Relaxed structures from a DFT study of tricarbonyl(2,3-dimethylbutadiene)ruthenium adsorbed on hydroxylated monoclinic ZrO2(-111), with 4.5 bridging OH per nm²

They can include metastable forms and reference structures, such as a clean host or a free molecule. Learned potentials proposed many of the starting structures, and made any amorphous part.

A slab (C9H22O81RuZr36), relaxed in r2SCAN+rVV10 with the first 45 atoms held:
149
Lattice="11.9703 0 0 -4.9808 11.1149 0 0 0 31" pbc="T T F"
H 0.136 2.003 5.001
H 6.455 5.707 5.001
H 0.808 9.414 5
H 7.439 2.711 5.131
H 1.79 6.416 5.131
H -3.862 10.115 5.135
O -0.314 2.757 5.399
O 6.005 6.461 5.4
O 0.357 10.167 5.4
O 7.946 3.331 5.665
O 2.297 7.037 5.664
O -3.355 10.739 5.665
O 10.665 0.424 6.316
O 5.014 4.129 6.315
O -0.636 7.834 6.316
O 4.149 0.677 6.63
O 8.146 0.699 6.563
Zr 9.684 2.355 6.648
O -1.501 4.382 6.631
O 2.496 4.404 6.561
Zr 4.033 6.059 6.648
O -3.155 8.109 6.562
O 4.819 8.087 6.63
Zr -1.617 9.764 6.647
Zr 3.741 2.632 7.046
Zr -1.91 6.337 7.046
Zr 4.411 10.042 7.046
Zr 6.226 0.108 7.101
Zr 0.575 3.813 7.1
Zr 6.894 7.518 7.101
O 1.75 2.014 7.175
O 8.07 5.719 7.178
O 2.42 9.424 7.178
Zr 0.501 0.4 7.405
Zr 6.821 4.106 7.405
Zr 1.17 7.811 7.405
O 5.89 2.14 7.743
O 0.24 5.845 7.743
O 6.559 9.55 7.743
O -0.659 2.231 8.026
O 5.661 5.936 8.027
O 0.011 9.641 8.027
O 8.57 3.07 8.241
O 2.919 6.775 8.241
O -2.731 10.48 8.24
O 3.798 3.015 8.987
O -1.853 6.718 8.991
O 4.467 10.421 8.989
O 6.686 0.195 9.317
O 1.033 3.903 9.317
O 7.358 7.606 9.322
O 0.241 0.314 9.545
O 6.562 4.02 9.546
O 0.911 7.726 9.546
Zr 5.562 2.03 9.844
Zr -0.092 5.738 9.849
Zr 6.232 9.44 9.844
O 4.247 0.465 10.008
O -1.406 4.168 10.012
O 4.916 7.874 10.01
Zr -0.283 2.34 10.165
Zr 6.037 6.046 10.171
Zr 0.387 9.75 10.171
Zr 8.618 3.554 10.263
Zr 2.969 7.263 10.262
Zr -2.68 10.969 10.259
O 9.742 1.723 10.418
O 4.093 5.432 10.42
O -1.558 9.137 10.421
Zr 8.424 0.158 10.585
Zr 2.774 3.866 10.582
Zr -2.869 7.566 10.593
O 1.776 1.879 10.877
O 8.096 5.578 10.887
O 2.446 9.284 10.886
O 7.3 1.991 11.112
O 1.653 5.702 11.111
O -3.996 9.405 11.115
O 4.541 2.883 11.439
O 5.209 10.288 11.441
O -1.111 6.582 11.452
O -0.225 2.834 12.191
O 6.09 6.54 12.199
O 0.45 10.254 12.195
O 8.989 3.648 12.394
O 3.347 7.368 12.398
O -2.304 11.087 12.388
O 8.098 0.047 12.691
O 2.447 3.757 12.685
O -3.211 7.455 12.699
Zr 1.529 1.782 13.018
Zr 7.845 5.484 13.023
Zr 2.194 9.191 13.026
O 0.268 0.18 13.247
Zr 7.766 2.081 13.33
O 6.589 3.882 13.268
Zr 2.114 5.792 13.322
O 0.936 7.586 13.252
Zr -3.539 9.501 13.31
Zr 4.6 3.265 13.377
Zr -1.051 6.961 13.404
Zr 5.269 10.669 13.379
O 9.84 1.513 13.802
Zr -1.346 3.535 13.776
O 4.186 5.223 13.805
Zr 4.972 7.246 13.792
O -1.469 8.944 13.754
Zr -0.678 10.97 13.782
O 5.839 1.492 13.859
O 0.199 5.184 13.855
O 6.512 8.907 13.866
O 3.323 1.775 14.116
O -2.328 5.446 14.1
O 3.991 9.172 14.122
O 0.395 2.554 14.761
O 6.722 6.277 14.77
O 1.043 9.957 14.765
O 8.644 3.131 15.04
O 2.994 6.85 15.037
O -2.634 10.565 15.016
H 0.906 3.187 15.277
H 7.247 6.912 15.274
H 1.909 0.198 15.438
H 8.179 3.889 15.412
H 2.565 7.626 15.417
H 1.531 10.544 15.352
H -0.91 7.991 15.686
H -2.769 8.461 16.044
H 0.501 6.991 16.29
C -0.55 7.241 16.385
H -1.343 4.138 16.622
C -1.403 6.246 16.974
C -3.095 7.989 16.963
H 0.2 4.838 17.155
H 7.662 5.207 17.177
C -0.881 4.876 17.289
C -2.736 6.637 17.288
H 7.92 8.349 17.333
O -0.521 10.895 17.574
C 8.254 5.715 17.946
C -0.828 9.84 17.898
H -1.115 4.558 18.305
Ru -1.33 8.033 18.293
H 8.73 4.955 18.564
H 7.551 6.277 18.562
C 0.203 7.486 19.294
O 1.134 7.138 19.864
C -2.38 8.307 19.863
O -3.045 8.465 20.782

A slab (C9H22O81RuZr36), relaxed in r2SCAN+rVV10 with the first 45 atoms held:
149
Lattice="11.9703 0 0 -4.9808 11.1149 0 0 0 31" pbc="T T F"
H 0.136 2.003 5.001
H 6.455 5.707 5.001
H 0.808 9.414 5
H 7.439 2.711 5.131
H 1.79 6.416 5.131
H -3.862 10.115 5.135
O -0.314 2.757 5.399
O 6.005 6.461 5.4
O 0.357 10.167 5.4
O 7.946 3.331 5.665
O 2.297 7.037 5.664
O -3.355 10.739 5.665
O 10.665 0.424 6.316
O 5.014 4.129 6.315
O -0.636 7.834 6.316
O 4.149 0.677 6.63
O 8.146 0.699 6.563
Zr 9.684 2.355 6.648
O -1.501 4.382 6.631
O 2.496 4.404 6.561
Zr 4.033 6.059 6.648
O -3.155 8.109 6.562
O 4.819 8.087 6.63
Zr -1.617 9.764 6.647
Zr 3.741 2.632 7.046
Zr -1.91 6.337 7.046
Zr 4.411 10.042 7.046
Zr 6.226 0.108 7.101
Zr 0.575 3.813 7.1
Zr 6.894 7.518 7.101
O 1.75 2.014 7.175
O 8.07 5.719 7.178
O 2.42 9.424 7.178
Zr 0.501 0.4 7.405
Zr 6.821 4.106 7.405
Zr 1.17 7.811 7.405
O 5.89 2.14 7.743
O 0.24 5.845 7.743
O 6.559 9.55 7.743
O -0.659 2.231 8.026
O 5.661 5.936 8.027
O 0.011 9.641 8.027
O 8.57 3.07 8.241
O 2.919 6.775 8.241
O -2.731 10.48 8.24
O 3.796 3.012 8.991
O -1.852 6.719 8.987
O 4.467 10.427 8.984
O 6.683 0.199 9.32
O 1.038 3.9 9.319
O 7.354 7.603 9.314
O 0.243 0.317 9.546
O 6.562 4.021 9.545
O 0.909 7.723 9.547
Zr 5.56 2.034 9.847
Zr -0.086 5.735 9.846
Zr 6.23 9.44 9.84
O 4.247 0.464 10.016
O -1.404 4.17 10.008
O 4.914 7.872 10.007
Zr -0.281 2.34 10.17
Zr 6.035 6.045 10.165
Zr 0.384 9.753 10.179
Zr 8.622 3.558 10.26
Zr 2.966 7.258 10.26
Zr -2.68 10.967 10.267
O 9.743 1.727 10.421
O 4.092 5.43 10.417
O -1.558 9.136 10.423
Zr 8.423 0.162 10.579
Zr 2.776 3.864 10.592
Zr -2.875 7.569 10.58
O 1.782 1.874 10.888
O 8.098 5.582 10.882
O 2.444 9.285 10.876
O 7.301 2.001 11.114
O 1.653 5.695 11.117
O -3.999 9.403 11.101
O 4.547 2.89 11.448
O -1.112 6.587 11.44
O 5.199 10.282 11.43
O -0.223 2.845 12.189
O 6.095 6.54 12.19
O 0.434 10.239 12.213
O 8.994 3.664 12.395
O 3.349 7.356 12.393
O -2.292 11.064 12.407
O 8.095 0.051 12.679
O 2.452 3.755 12.7
O -3.199 7.465 12.686
Zr 1.528 1.775 13.025
Zr 7.851 5.489 13.015
Zr 2.202 9.188 13.012
O 0.257 0.179 13.198
O 0.942 7.577 13.246
Zr 7.767 2.087 13.325
O 6.594 3.892 13.284
Zr 2.114 5.785 13.344
Zr -3.543 9.497 13.316
Zr 4.602 3.254 13.392
Zr -1.048 6.97 13.38
Zr 5.266 10.678 13.363
O 9.832 1.515 13.792
Zr -1.345 3.544 13.782
O 4.196 5.22 13.831
Zr 4.971 7.259 13.771
O -1.465 8.927 13.841
Zr -0.679 10.937 13.834
O 5.849 1.494 13.867
O 0.187 5.197 13.86
O 6.508 8.909 13.863
O 3.321 1.759 14.12
O -2.327 5.473 14.115
O 3.999 9.178 14.106
O 0.374 2.539 14.75
O 1.106 9.929 14.736
O 6.729 6.307 14.758
O 8.674 3.148 15.037
O 3.012 6.875 15.035
O -2.757 10.542 15.024
H 7.241 6.98 15.22
H 0.877 3.165 15.284
H 1.582 10.512 15.334
H 1.745 0.169 15.411
H 8.246 3.932 15.401
H 2.554 7.64 15.403
H 5.619 4.476 15.862
O 4.55 0.364 16.457
O 1.995 4.303 16.467
H 6.697 3.311 16.758
C 5.847 3.981 16.8
H 4.571 6.324 16.931
C 4.402 1.343 17.044
C 2.851 3.8 17.048
H 6.014 6.846 17.806
C 5.14 6.188 17.852
Ru 4.284 2.979 17.991
C 5.598 4.767 17.977
H 6.928 2.405 18.487
H 4.523 6.511 18.689
C 6.137 2.714 19.16
C 5.748 4.097 19.227
C 3.159 2.457 19.451
H 6.106 2.159 20.091
O 2.516 2.14 20.344
C 5.475 4.755 20.546
H 4.668 5.485 20.5
H 6.376 5.273 20.887
H 5.224 4.009 21.299

A slab (C9H22O81RuZr36), relaxed in r2SCAN+rVV10 with the first 45 atoms held:
149
Lattice="11.9703 0 0 -4.9808 11.1149 0 0 0 31" pbc="T T F"
H 0.136 2.003 5.001
H 6.455 5.707 5.001
H 0.808 9.414 5
H 7.439 2.711 5.131
H 1.79 6.416 5.131
H -3.862 10.115 5.135
O -0.314 2.757 5.399
O 6.005 6.461 5.4
O 0.357 10.167 5.4
O 7.946 3.331 5.665
O 2.297 7.037 5.664
O -3.355 10.739 5.665
O 10.665 0.424 6.316
O 5.014 4.129 6.315
O -0.636 7.834 6.316
O 4.149 0.677 6.63
O 8.146 0.699 6.563
Zr 9.684 2.355 6.648
O -1.501 4.382 6.631
O 2.496 4.404 6.561
Zr 4.033 6.059 6.648
O -3.155 8.109 6.562
O 4.819 8.087 6.63
Zr -1.617 9.764 6.647
Zr 3.741 2.632 7.046
Zr -1.91 6.337 7.046
Zr 4.411 10.042 7.046
Zr 6.226 0.108 7.101
Zr 0.575 3.813 7.1
Zr 6.894 7.518 7.101
O 1.75 2.014 7.175
O 8.07 5.719 7.178
O 2.42 9.424 7.178
Zr 0.501 0.4 7.405
Zr 6.821 4.106 7.405
Zr 1.17 7.811 7.405
O 5.89 2.14 7.743
O 0.24 5.845 7.743
O 6.559 9.55 7.743
O -0.659 2.231 8.026
O 5.661 5.936 8.027
O 0.011 9.641 8.027
O 8.57 3.07 8.241
O 2.919 6.775 8.241
O -2.731 10.48 8.24
O 3.798 3.014 8.988
O -1.853 6.719 8.989
O 4.466 10.423 8.988
O 6.685 0.196 9.318
O 1.035 3.902 9.318
O 7.356 7.605 9.319
O 0.241 0.313 9.545
O 6.562 4.021 9.546
O 0.911 7.725 9.546
Zr 5.561 2.031 9.845
Zr -0.09 5.737 9.849
Zr 6.231 9.439 9.844
O 4.246 0.464 10.01
O -1.405 4.169 10.012
O 4.916 7.872 10.011
Zr -0.282 2.34 10.167
Zr 6.037 6.045 10.171
Zr 0.386 9.75 10.168
Zr 8.619 3.556 10.263
Zr 2.969 7.26 10.262
Zr -2.682 10.967 10.26
O 9.742 1.725 10.419
O 4.092 5.43 10.419
O -1.558 9.137 10.42
Zr 8.424 0.16 10.584
Zr 2.774 3.864 10.586
Zr -2.873 7.567 10.589
O 1.777 1.877 10.879
O 8.098 5.58 10.887
O 2.445 9.284 10.883
O 7.301 1.995 11.112
O 1.653 5.7 11.114
O -3.998 9.402 11.112
O 4.541 2.881 11.444
O -1.109 6.59 11.447
O 5.204 10.286 11.439
O -0.226 2.833 12.19
O 6.095 6.539 12.197
O 0.448 10.251 12.195
O 8.994 3.658 12.396
O 3.344 7.366 12.394
O -2.305 11.077 12.392
O 8.093 0.048 12.689
O 2.446 3.753 12.689
O -3.205 7.458 12.698
Zr 1.525 1.782 13.021
Zr 7.846 5.483 13.025
Zr 2.2 9.188 13.018
O 0.266 0.174 13.232
Zr 7.767 2.085 13.329
O 6.589 3.882 13.265
Zr 2.115 5.787 13.33
O 0.939 7.589 13.262
Zr -3.54 9.498 13.321
Zr 4.598 3.262 13.384
Zr -1.054 6.973 13.394
Zr 5.269 10.671 13.376
O 9.837 1.513 13.791
Zr -1.342 3.537 13.78
O 0.19 5.186 13.841
O 4.188 5.222 13.793
Zr 4.969 7.247 13.79
O -1.465 8.944 13.784
Zr -0.681 10.96 13.774
O 5.844 1.49 13.87
O 6.513 8.904 13.874
O 3.324 1.76 14.113
O -2.326 5.46 14.117
O 3.993 9.175 14.113
O 0.384 2.541 14.751
O 6.714 6.271 14.767
O 1.059 9.971 14.775
O 8.656 3.135 15.036
O 3.022 6.86 15.025
O -2.673 10.556 15.034
H 0.918 3.105 15.323
H 7.226 6.909 15.277
H 1.578 10.607 15.28
H 1.85 0.2 15.415
H 8.2 3.888 15.431
H 2.584 7.622 15.421
H -0.743 6.368 15.82
H 0.166 7.983 15.761
C -0.357 7.234 16.349
O 2.128 4.204 16.572
H -1.534 5.048 16.962
C 1.598 5.027 17.176
H -2.053 9.57 17.271
H -0.309 9.701 17.331
C -1.055 7.713 17.511
C -1.161 9.182 17.773
C -1.343 5.345 17.988
Ru 0.611 6.358 18.11
C 1.942 7.731 18.145
O 2.713 8.578 18.095
C -1.566 6.711 18.386
H -1.598 4.584 18.716
H -1.214 9.428 18.832
H 8.646 7.194 19.487
C -2.259 7.034 19.676
C 0.94 5.792 19.909
H -1.867 7.929 20.157
H -2.174 6.201 20.373
O 1.104 5.442 20.987

A slab (C9H22O81RuZr36), relaxed in r2SCAN+rVV10 with the first 45 atoms held:
149
Lattice="11.9703 0 0 -4.9808 11.1149 0 0 0 31" pbc="T T F"
H 0.136 2.003 5.001
H 6.455 5.707 5.001
H 0.808 9.414 5
H 7.439 2.711 5.131
H 1.79 6.416 5.131
H -3.862 10.115 5.135
O -0.314 2.757 5.399
O 6.005 6.461 5.4
O 0.357 10.167 5.4
O 7.946 3.331 5.665
O 2.297 7.037 5.664
O -3.355 10.739 5.665
O 10.665 0.424 6.316
O 5.014 4.129 6.315
O -0.636 7.834 6.316
O 4.149 0.677 6.63
O 8.146 0.699 6.563
Zr 9.684 2.355 6.648
O -1.501 4.382 6.631
O 2.496 4.404 6.561
Zr 4.033 6.059 6.648
O -3.155 8.109 6.562
O 4.819 8.087 6.63
Zr -1.617 9.764 6.647
Zr 3.741 2.632 7.046
Zr -1.91 6.337 7.046
Zr 4.411 10.042 7.046
Zr 6.226 0.108 7.101
Zr 0.575 3.813 7.1
Zr 6.894 7.518 7.101
O 1.75 2.014 7.175
O 8.07 5.719 7.178
O 2.42 9.424 7.178
Zr 0.501 0.4 7.405
Zr 6.821 4.106 7.405
Zr 1.17 7.811 7.405
O 5.89 2.14 7.743
O 0.24 5.845 7.743
O 6.559 9.55 7.743
O -0.659 2.231 8.026
O 5.661 5.936 8.027
O 0.011 9.641 8.027
O 8.57 3.07 8.241
O 2.919 6.775 8.241
O -2.731 10.48 8.24
O 3.798 3.012 8.989
O -1.852 6.717 8.987
O 4.466 10.424 8.991
O 6.689 0.197 9.322
O 1.036 3.9 9.317
O 7.352 7.606 9.317
O 0.241 0.316 9.545
O 6.562 4.019 9.546
O 0.912 7.724 9.546
Zr 5.564 2.03 9.845
Zr -0.086 5.734 9.844
Zr 6.225 9.444 9.849
O 4.248 0.465 10.008
O -1.404 4.17 10.01
O 4.915 7.873 10.016
Zr -0.283 2.341 10.17
Zr 6.037 6.044 10.168
Zr 0.387 9.751 10.169
Zr 8.62 3.559 10.262
Zr 2.968 7.259 10.263
Zr -2.68 10.969 10.257
O 9.742 1.729 10.421
O 4.091 5.429 10.418
O -1.558 9.136 10.417
Zr 8.43 0.159 10.595
Zr 2.775 3.863 10.587
Zr -2.875 7.567 10.579
O 1.778 1.876 10.882
O 8.094 5.582 10.883
O 2.446 9.283 10.887
O 7.305 1.997 11.118
O 1.651 5.697 11.113
O -3.995 9.405 11.104
O 4.545 2.882 11.444
O -1.108 6.586 11.441
O 5.205 10.293 11.45
O -0.217 2.847 12.192
O 6.091 6.529 12.197
O 0.439 10.242 12.194
O 8.992 3.677 12.397
O 3.338 7.357 12.398
O -2.301 11.072 12.388
O 8.088 0.045 12.702
O 2.447 3.752 12.691
O -3.204 7.457 12.681
Zr 1.526 1.78 13.021
Zr 7.844 5.491 13.029
Zr 2.192 9.188 13.021
O 0.267 0.176 13.232
Zr 7.77 2.089 13.324
O 6.593 3.883 13.276
Zr 2.117 5.785 13.331
O 0.937 7.587 13.276
Zr -3.537 9.494 13.299
Zr 4.603 3.258 13.384
Zr -1.052 6.966 13.379
Zr 5.268 10.671 13.403
O 9.841 1.532 13.746
Zr -1.345 3.551 13.779
O 4.187 5.218 13.801
Zr 4.974 7.247 13.782
O -1.468 8.925 13.795
O 6.513 8.89 13.814
Zr -0.686 10.948 13.786
O 5.846 1.49 13.874
O 0.189 5.195 13.863
O 3.323 1.76 14.115
O -2.33 5.473 14.124
O 3.99 9.159 14.11
O 0.381 2.546 14.764
O 6.705 6.279 14.771
O 1.059 9.984 14.765
O 8.676 3.118 15.045
O 2.994 6.833 15.047
O -2.663 10.556 15.018
H 1.549 10.671 15.23
H 0.892 3.127 15.336
H 7.192 6.903 15.322
H 1.912 0.216 15.424
H 2.516 7.579 15.427
H 8.226 3.865 15.456
H 6.665 10.791 15.709
H 10.38 0.893 16.219
H 7.6 9.145 16.292
H 3.029 9.666 16.449
C 5.86 11.041 16.392
C 5.053 10.011 16.99
H 8.316 0.163 17.114
C 7.151 8.791 17.212
C 3.584 10.219 17.211
H 4.572 7.033 17.291
C 5.725 8.823 17.404
H 7.683 7.971 17.685
O 2.309 0.944 17.966
C 5.003 7.684 18.06
C 1.331 0.384 18.174
H 3.247 9.875 18.188
Ru 6.657 10.579 18.403
H 5.693 7.082 18.652
H 4.188 8.013 18.703
C 10.647 0.87 19.24
O 10.033 1.716 19.706
C 7.013 9.703 20.061
O 7.226 9.139 21.035
